Relaxed crystal structures

LuAsSe (Pnma), relaxed in r2SCAN+rVV10:
{"group": "Pnma", "cell": {"a": 17.093, "b": 3.822, "c": 3.845}, "sites": [["Lu", "4c", 0.1393, 0.25, 0.2351], ["As", "4c", 0.0012, 0.25, 0.721], ["Se", "4c", 0.312, 0.25, 0.2373]]}

ZrAsSe (Immm), relaxed in r2SCAN+rVV10:
{"group": "Immm", "cell": {"a": 3.665, "b": 5.221, "c": 12.801}, "sites": [["Zr", "4i", 0, 0, 0.3681], ["As", "4g", 0, 0.2373, 0], ["Se", "4j", 0.5, 0, 0.2098]]}

ZrAsSe (P4/nmm), relaxed in r2SCAN+rVV10:
{"group": "P4/nmm", "origin": 2, "cell": {"a": 3.837, "c": 8.01}, "sites": [["As", "2a", 0.75, 0.25, 0], ["Zr", "2c", 0.25, 0.25, 0.2573], ["Se", "2c", 0.25, 0.25, 0.6247]]}
